Relaxed structures: amorphous La33Ta29Ti20Ge18 oxide

A learned potential made each cell by melting and quenching, and DFT then relaxed it at 0 K.

A cell of the glass, with its volume free (Ge6La11O65Ta9Ti7), relaxed in r2SCAN+rVV10:
98
Lattice="11.0992 0 0 0 11.0992 0 0 0 11.0992" pbc="T T T"
La 4.423 9.395 0.058
O 7.198 5.226 0.194
O 9.572 9.684 0.356
Ti 5.436 5.743 0.7
O 3.619 6.394 0.775
O 9.713 3.784 0.882
O 2.202 3.993 0.946
O 1.95 1.215 0.99
Ti 8.857 2.056 1.037
Ta 3.361 2.413 0.97
La 7.786 8.04 1.096
O 4.902 3.931 1.234
Ge 9.759 5.553 1.176
O 6.488 10.091 1.306
La 0.657 10.207 1.419
O 7.283 2.671 1.474
O 4.821 1.193 1.61
Ta 1.999 6.431 1.848
O 0.225 5.515 2.031
O 5.963 6.763 2.087
O 1.784 8.195 2.138
La 0.525 3.02 2.24
O 9.662 1.365 2.497
O 8.803 6.296 2.455
O 4.203 9.522 2.491
Ta 5.594 10.744 2.824
O 2.982 2.632 3.033
La 5.814 3.158 3.336
O 2.887 5.94 3.396
O 10.896 9.248 3.443
O 1.318 0.326 3.521
O 6.881 0.948 3.688
O 8.2 3.255 3.946
O 6.49 9.276 3.923
La 4.601 7.4 3.958
Ge 2.748 1.216 4.069
O 4.316 0.551 4.286
Ti 8.535 1.513 4.312
O 0.027 3.815 4.363
O 6.104 5.395 4.496
La 8.957 5.4 4.618
O 8.968 10.523 4.607
Ta 11.028 10.404 4.804
O 10.532 1.218 5.067
Ge 7.728 9.398 5.187
O 2.128 2.109 5.537
Ge 0.41 2.607 5.527
O 8.335 7.796 5.586
O 3.759 8.566 5.695
O 1.644 10.571 5.985
O 8.212 1.758 6.097
O 5.065 3.372 6.158
Ge 5.966 4.867 6.169
O 10.588 5.877 6.274
O 7.655 4.434 6.528
O 10.598 9.493 6.478
O 6.982 10.129 6.577
Ge 3.179 9.82 6.651
O 10.882 3.041 7.078
O 5.273 6.19 7.094
O 4.273 11.081 7.217
Ti 7.747 2.719 7.534
La 3.56 2.269 7.565
O 2.133 4.272 7.609
Ta 0.28 4.932 7.716
La 9.465 7.63 7.697
Ti 0.537 10.363 7.825
O 6.389 1.526 8.097
O 2.209 9.379 8.093
Ta 6.114 10.623 8.246
O 1.312 1.03 8.305
O 0.95 6.573 8.399
O 5.276 8.888 8.441
O 10.12 0.119 8.538
O 9.643 5.278 8.609
O 9.088 2.429 8.746
O 7.38 6.788 8.751
Ta 5.347 6.993 8.861
O 7.11 3.926 8.994
O 11.038 8.964 9.038
Ta 10.896 1.996 9.122
O 7.738 9.938 9.174
O 3.405 7.351 9.291
O 0.474 3.714 9.515
Ti 8.069 5.334 9.646
Ta 1.602 8.05 9.601
O 4.976 5.323 9.771
O 5.294 0.061 9.904
La 2.656 4.984 9.931
Ti 9.081 10.766 10.115
O 3.696 2.606 10.153
La 6.135 2.385 10.504
O 5.863 7.573 10.725
O 2.073 9.453 10.803
O 8.011 0.941 10.862
O 10.54 1.286 10.856
O 9.376 6.531 10.884
O 1.247 6.779 10.952

A cell of the glass, with its volume free (Ge6La10O64Ta10Ti6), relaxed in r2SCAN+rVV10:
96
Lattice="10.8873 0 0 0 10.8873 0 0 0 10.8873" pbc="T T T"
O 4.789 3.11 0.011
O 6.654 1.09 0.18
Ta 2.151 10.611 0.211
La 0.995 6.848 0.596
O 0.55 0.76 0.733
O 9.144 1.63 0.712
O 2.368 8.761 0.688
O 6.758 8.967 0.762
La 5.533 5.13 1.016
O 9.175 9.841 1.122
O 7.49 6.362 1.496
O 0.763 3.334 1.588
Ta 8.563 7.842 1.56
O 2.701 0.003 2.061
Ta 10.48 2.085 2.148
O 4.001 6.554 2.108
La 7.342 0.198 2.197
O 10.141 7.162 2.298
La 3.94 8.797 2.381
O 1.648 5.89 2.77
O 9.296 3.491 2.892
O 3.577 2.189 2.991
O 8.066 8.859 3.222
O 4.76 4.534 3.321
O 0.79 1.354 3.453
O 5.656 10.075 3.54
O 9.041 1.094 3.579
Ti 3.262 5.837 3.608
O 6.484 2.13 3.683
La 10.713 5.149 3.923
Ta 2.562 0.893 3.988
O 6.165 7.018 3.972
Ti 4.851 2.897 4.115
O 2.827 9.876 4.35
Ti 6.584 8.798 4.378
Ta 8.338 2.642 4.525
O 3.344 7.403 4.588
O 8.848 6.61 4.829
O 2.514 4.444 4.941
O 7.341 4.325 4.967
Ge 7.212 6.057 4.988
O 4.028 1.519 5.266
O 9.904 3.222 5.45
O 0.377 6.427 5.789
La 9.88 8.486 5.761
Ge 3.328 8.846 5.793
O 7.473 9.472 5.824
O 1.599 1.114 5.878
O 5.184 8.754 5.928
O 4.995 3.792 6.067
O 7.81 1.812 6.196
Ge 3.321 4.16 6.461
La 5.832 0.446 6.605
O 6.634 6.426 6.637
O 1.896 8.315 6.744
O 3.539 10.368 6.782
La 10.134 1.569 7.181
O 10.867 10.086 7.341
O 3.09 5.721 7.37
Ti 6.464 8.233 7.379
Ta 2.553 1.003 7.547
Ta 1.111 6.292 7.501
O 8.422 8.265 7.541
O 2.705 3.024 7.609
La 6.781 4.16 7.653
O 0.626 4.689 8.169
O 10.607 7.505 8.221
O 4.364 1.311 8.294
O 4.752 7.933 8.34
Ti 1.091 9.139 8.402
O 6.261 9.895 8.468
O 1.004 1.505 8.622
O 8.624 5.584 8.708
O 6.574 2.087 8.857
O 9.233 2.969 8.995
O 5.213 5.149 9.043
Ge 8.831 7.348 8.99
O 2.395 10.305 8.973
O 2.007 7.334 9.074
Ta 3.852 6.411 9.217
O 7.02 7.582 9.318
O 8.853 0.464 9.37
Ge 9.154 4.471 9.985
Ta 4.954 1.473 10.132
Ge 7.967 1.967 10.071
La 1.622 3.369 10.117
Ta 5.706 8.885 10.086
O 0.403 9.599 10.188
O 2.972 1.41 10.55
O 2.855 5.357 10.516
O 9.406 7.593 10.633
O 7.688 3.793 10.747
O 10.603 4.94 10.743
O 4.663 7.388 10.746
Ti 9.949 10.771 10.73
O 4.529 10.358 10.758

A cell of the glass, with its volume free (Ge6La12O69Ta10Ti7), relaxed in r2SCAN+rVV10:
104
Lattice="11.3352 0 0 0 11.3352 0 0 0 11.3352" pbc="T T T"
O 0.833 1.952 0.175
Ge 0.301 5.745 0.201
O 7.859 7.343 0.221
O 9.403 2.324 0.392
O 5.361 6.244 0.352
O 2.845 7.529 0.516
O 9.768 10.475 0.609
O 8.015 4.748 0.822
Ti 8.924 8.817 0.913
La 7.689 0.629 1.028
O 4.796 3.513 0.962
Ta 3.953 11.257 1.169
Ta 6.777 6.154 1.448
O 1.15 9.219 1.501
La 2.36 3.008 1.606
O 7.515 9.677 1.706
O 5.35 1.173 1.791
O 11.2 5.863 1.901
O 2.559 0.704 2.018
O 9.709 8.167 2.371
La 9.516 3.658 2.504
O 7.497 2.415 2.616
O 4.037 9.93 2.633
Ti 5.772 2.943 2.675
O 2.56 5.089 2.734
O 6.154 4.869 2.784
O 6.753 7.483 2.815
O 10.922 1.508 2.896
La 2.654 7.559 2.852
La 11.231 10.439 3.012
O 8.973 5.786 3.511
Ti 7.496 9.177 3.567
Ta 10.564 6.802 3.673
O 0.625 8.17 3.808
O 1.521 2.961 3.926
O 8.937 10.125 3.915
O 6.298 10.458 4.225
O 5.007 2.894 4.279
Ge 4.669 9.813 4.296
Ti 1.952 4.682 4.387
O 4.559 8.109 4.442
O 0.3 5.418 4.484
O 1.686 0.486 4.73
Ta 11.334 1.872 4.749
O 9.692 2.934 4.685
La 5.837 6.146 4.769
O 3.197 6.108 4.886
O 10.636 0.222 5.312
O 7.446 8.306 5.411
O 10.076 7.439 5.553
O 3.833 10.326 5.798
O 7.735 5.634 6.139
Ge 2.413 0.074 6.216
La 8.729 10.722 6.249
O 2.439 4.2 6.295
Ge 8.495 7.18 6.28
O 0.201 2.857 6.472
La 4.626 2.884 6.649
O 2.059 7.739 6.622
La 9.171 3.832 6.721
O 4.849 5.123 6.659
Ti 3.221 5.995 6.73
O 2.933 1.352 7.3
O 8.915 1.451 7.322
O 6.818 2.977 7.505
O 1.768 10.325 7.464
Ti 0.99 4.119 7.636
O 10.889 5.245 7.636
O 4.372 7.343 7.733
Ta 3.224 8.825 7.694
O 6.9 11.256 7.765
O 8.842 7.542 7.971
O 10.007 9.922 8.043
La 0.137 7.528 8.099
O 2.072 5.66 8.265
Ta 7.578 1.705 8.629
O 4.374 10.167 8.621
O 0.909 3.069 9.111
O 9.082 3.157 9.203
O 2.372 8.305 9.248
O 5.659 1.238 9.352
O 4.274 3.831 9.38
O 6.721 8.662 9.363
Ta 6.055 10.464 9.378
La 1.96 0.554 9.489
O 10.716 0.931 9.499
O 7.875 5.678 9.485
Ge 8.029 7.472 9.649
Ta 10.011 10.476 9.811
O 8.116 0.077 9.975
O 0.481 9.969 10.101
La 3.512 6.108 10.168
O 9.326 8.626 10.255
O 7.024 2.945 10.439
Ta 10.821 2.588 10.458
Ge 8.374 4.286 10.48
Ta 5.026 2.704 10.577
O 0.362 7.224 10.611
O 10.367 4.607 10.846
O 3.598 1.494 11.02
O 2.937 10.308 11.127
Ti 1.703 8.831 11.226
O 5.67 10.743 11.211
O 1.769 4.824 11.324

A cell of the glass, with its volume free (Ge6La11O65Ta9Ti7), relaxed in r2SCAN+rVV10:
98
Lattice="11.2081 0 0 0 11.2081 0 0 0 11.2081" pbc="T T T"
Ti 5.256 5.77 0.2
O 10.242 1.383 0.264
O 7.656 2.528 0.305
O 1.213 7.306 0.348
O 5.571 7.542 0.293
La 0.022 9.389 0.321
La 7.975 8.125 0.553
O 4.916 10.066 0.642
La 5.336 1.165 0.932
Ta 1.262 1.462 1.129
O 0.09 5.084 1.085
O 3.418 6.577 1.414
Ta 4.048 8.551 1.372
O 3.021 1.383 1.531
Ge 1.624 6.014 1.522
O 7.792 0.045 1.562
O 5.663 4.95 1.88
O 9.671 8.873 2.099
O 2.3 4.425 2.196
O 2.412 9.233 2.178
O 0.562 11.118 2.223
O 0.378 2.654 2.302
O 7.913 6.788 2.678
O 8.124 3.871 2.892
Ge 7.111 5.251 2.911
O 4.979 8.134 2.925
O 5.751 1.664 3.084
O 1.016 6.404 3.133
Ge 1.502 10.151 3.428
Ta 0.776 4.063 3.489
La 3.977 5.532 3.55
La 9.283 10.829 3.557
O 9.628 1.821 4.013
La 10.176 7.246 3.951
O 10.31 4.697 4.08
O 0.086 9.39 4.187
Ti 8.928 3.278 4.482
O 6.299 5.47 4.492
Ti 5.521 2.069 4.707
O 4.08 3.218 4.739
O 1.138 2.685 4.794
O 2.092 4.883 4.846
O 7.241 10.281 4.767
O 2.316 10.738 4.817
La 6.248 7.876 4.99
O 7.137 2.76 5.163
O 3.764 6.857 5.465
O 4.909 0.42 5.565
Ti 2.581 3.125 5.811
O 8.537 7.72 5.755
O 0.938 7.522 5.902
O 10.029 11.122 6
Ta 2.205 6.236 6.34
Ti 6.521 10.824 6.294
O 9.225 3.766 6.418
La 0.921 9.719 6.581
O 0.367 5.246 6.843
La 6.895 4.431 6.894
Ge 3.731 0.261 6.951
O 6.246 9.234 7.021
O 2.712 1.673 7.06
O 2.828 4.398 7.132
O 6.525 6.691 7.152
O 7.621 0.64 7.331
O 5.351 2.723 7.346
O 3.093 9.943 7.428
Ti 10.351 4.447 7.705
Ta 8.126 7.566 7.715
Ta 9.382 11.119 7.705
O 9.223 9.28 7.864
O 9.052 5.973 8.045
O 5.084 0.228 8.128
O 2.818 6.888 8.055
O 0.056 0.116 8.335
O 0.195 2.964 8.41
Ti 5.955 1.857 8.804
O 7.306 3.284 8.923
O 0.799 8.609 9.15
O 9.26 1.314 9.206
La 2.829 3.604 9.283
O 7.27 8.189 9.349
La 5.241 9.333 9.321
O 0.833 5.618 9.621
Ta 11.159 1.522 9.675
Ta 1.961 7.347 9.677
O 6.76 0.416 10.116
O 4.749 2.345 10.055
O 9.631 4.272 10.1
O 3.948 5.353 10.28
Ge 7.918 3.879 10.459
O 3.325 8.417 10.512
O 1.108 0.209 10.732
O 9.163 10.11 10.683
O 1.25 2.669 10.766
O 7.003 5.338 10.821
Ge 10.651 5.608 10.759
O 9.772 7.094 10.855
Ta 8.44 0.614 11.127

A cell of the glass, with its volume free (Ge6La10O64Ta10Ti6), relaxed in r2SCAN+rVV10:
96
Lattice="10.9547 0 0 0 10.9547 0 0 0 10.9547" pbc="T T T"
O 9.82 0.479 0.024
O 10.643 5.406 0.159
O 8.875 3.182 0.433
O 1.838 10.844 0.539
O 9.342 7.43 0.825
O 5.309 7.693 0.807
Ta 8.021 1.104 0.932
Ge 0.32 0.494 1.032
O 3.269 4.602 0.963
O 0.609 2.317 1.078
Ti 4.072 8.983 1.258
Ta 4.966 3.381 1.378
O 6.357 2.005 1.692
Ge 10.115 3.094 1.685
O 7.647 10.462 1.696
La 7.218 8.178 1.983
O 5.974 4.607 2.212
Ti 10.071 6.398 2.158
O 1.239 6.487 2.266
Ge 2.507 5.298 2.382
O 10.734 10.468 2.378
O 9.101 1.896 2.545
O 2.673 8.707 2.491
O 5.169 9.647 2.519
O 10.128 4.486 2.693
O 3.998 2.558 2.893
O 8.416 6.275 2.923
O 1.741 3.957 3.132
O 3.867 6.101 3.215
O 10.541 7.72 3.538
La 7.89 3.993 3.568
Ti 1.507 7.998 3.593
O 1.053 1.466 3.712
La 5.361 0.575 3.816
Ge 0.203 10.943 4.016
Ta 2.478 2.647 4.367
O 7.131 8.296 4.444
O 1.254 9.652 4.577
Ge 4.384 5.454 4.745
O 5.949 4.492 4.924
O 7.191 1.392 5.01
O 9.687 10.835 4.995
O 3.397 1.126 5.11
O 2.202 7.161 5.162
O 3.354 4.213 5.32
O 8.514 5.355 5.52
La 9.253 7.786 5.547
O 9.541 2.804 5.57
O 5.018 9.814 5.706
Ge 8.751 1.211 5.773
O 1.228 3.029 5.794
O 5.094 6.659 5.824
Ti 6.136 8.43 5.914
O 10.929 5.697 6.288
Ta 6.68 5.23 6.562
La 2.79 9.925 6.564
O 0.52 8.417 6.845
O 0.864 0.382 6.881
Ta 9.703 4.314 6.854
Ta 1.411 6.852 6.914
O 7.514 9.347 6.858
O 7.305 6.961 6.954
O 7.798 3.774 7.208
Ta 1.314 2.099 7.429
O 8.733 0.853 7.488
O 3.056 2.673 7.792
O 2.856 7.558 7.983
O 10.896 3.289 8.078
O 5.633 4.991 8.093
La 6.358 0.25 8.227
O 9.413 7.919 8.225
O 3.934 0.164 8.297
O 5.797 2.453 8.298
O 5.614 8.345 8.442
O 9.363 5.219 8.56
Ta 7.495 8.19 8.648
La 10.252 10.356 8.762
Ti 4.381 3.344 8.917
O 0.766 6.432 8.873
O 1.839 9.856 8.994
O 3.191 4.851 9.18
O 1.287 1.483 9.366
O 7.908 9.765 9.533
La 7.567 3.698 9.558
Ti 1.724 8.11 9.565
La 4.658 6.535 9.8
Ta 2.986 0.418 9.93
O 7.753 6.745 9.911
Ta 9.891 6.742 9.925
O 7.316 1.351 10.177
La 1.405 3.983 10.185
O 10.946 8.401 10.192
O 3.677 2.209 10.412
O 5.471 4.047 10.542
O 2.867 7.776 10.845
O 4.249 10.332 10.91

A cell of the glass, with its volume free (Ge6La12O69Ta10Ti7), relaxed in r2SCAN+rVV10:
104
Lattice="11.2886 0 0 0 11.2886 0 0 0 11.2886" pbc="T T T"
O 10.185 1.918 0.094
Ge 1.473 5.324 0.413
O 7.091 8.252 0.521
O 6.526 3.661 0.737
O 7.69 0.641 0.93
Ta 3.226 1 0.873
O 1.222 1.263 0.897
O 0.343 4.074 0.945
O 0.26 6.533 0.881
La 0.374 8.848 1.042
O 2.479 10.257 1.067
O 8.914 3.295 1.434
O 2.864 5.201 1.463
O 9.528 9.615 1.667
O 3.891 2.517 1.777
O 8.701 5.772 1.827
Ta 10.719 2.704 1.908
Ta 6.157 7.667 1.946
O 5.918 5.769 1.991
Ta 7.48 4.374 2.221
O 4.75 8.856 2.164
Ti 10.523 5.871 2.368
Ge 8.125 0.964 2.566
O 3.822 0.234 2.701
O 2.226 7.931 2.694
O 9.878 1.163 2.863
Ta 2.932 9.628 2.984
O 10.247 7.497 3.086
O 7.413 2.513 3.272
O 0.808 2.574 3.323
O 10.213 4.165 3.336
O 7.492 8.127 3.316
Ge 8.961 9.201 3.261
O 0.878 5.709 3.542
O 7.808 10.75 3.466
Ti 4.134 1.862 3.629
La 3.366 5.797 3.642
O 1.269 10.242 3.57
O 4.835 3.64 3.938
O 7.225 4.871 4.185
O 5.272 7.085 4.288
O 5.623 1.324 4.608
Ta 0.527 4.029 4.673
O 3.802 9.447 4.697
O 9.913 9.482 4.704
O 2.885 1.645 4.922
Ti 6.353 3.078 4.891
La 11.123 0.462 4.969
Ti 6.692 6.502 5.131
La 0.234 7.647 5.116
La 6.117 10.196 5.052
O 2.335 4.242 5.434
O 2.542 7.068 5.623
O 8.974 1.145 5.808
O 0.012 2.71 5.924
O 11.019 5.35 5.884
O 7.319 8.183 5.945
Ti 3.2 2.712 6.405
Ta 3.314 8.651 6.439
O 4.882 3.287 6.51
O 7.326 3.363 6.453
O 6.136 5.747 6.6
O 1.76 9.589 6.595
O 6.942 11.206 6.905
O 4.852 9.564 7.049
La 9.594 3.826 7.244
O 10.638 11.077 7.196
Ta 8.789 0.343 7.476
O 3.379 1.159 7.606
O 8.96 6.699 7.559
Ge 7.937 8.132 7.574
O 0.317 7.489 7.745
La 1.864 5.588 7.847
O 2.308 3.301 7.991
Ta 6.194 4.103 7.969
O 3.489 7.47 8.083
O 8.841 9.526 8.098
O 9.214 1.913 8.459
La 0.473 9.703 8.635
La 5.384 0.101 8.651
Ti 10.304 6.798 8.839
O 7.788 4.381 8.875
O 10.928 5.133 8.906
O 4.992 5.344 8.934
O 6.805 7.761 8.88
Ge 2.424 1.757 8.999
O 5.769 2.635 9.089
O 0.671 1.58 9.208
Ta 5.01 7.333 9.332
O 7.593 0.207 9.434
O 2.447 11.062 9.598
O 4.725 9.225 9.745
O 10.214 8.066 10.141
O 2.227 5.308 10.158
O 1.908 8.572 10.41
O 3.137 2.293 10.535
La 7.938 2.371 10.516
Ti 3.201 9.765 10.638
O 10.885 10.618 10.684
Ge 0.181 0.966 10.772
La 8.419 9.821 10.813
O 4.79 6.879 11.082
O 4.513 0.113 11.181
La 4.48 4.383 11.219
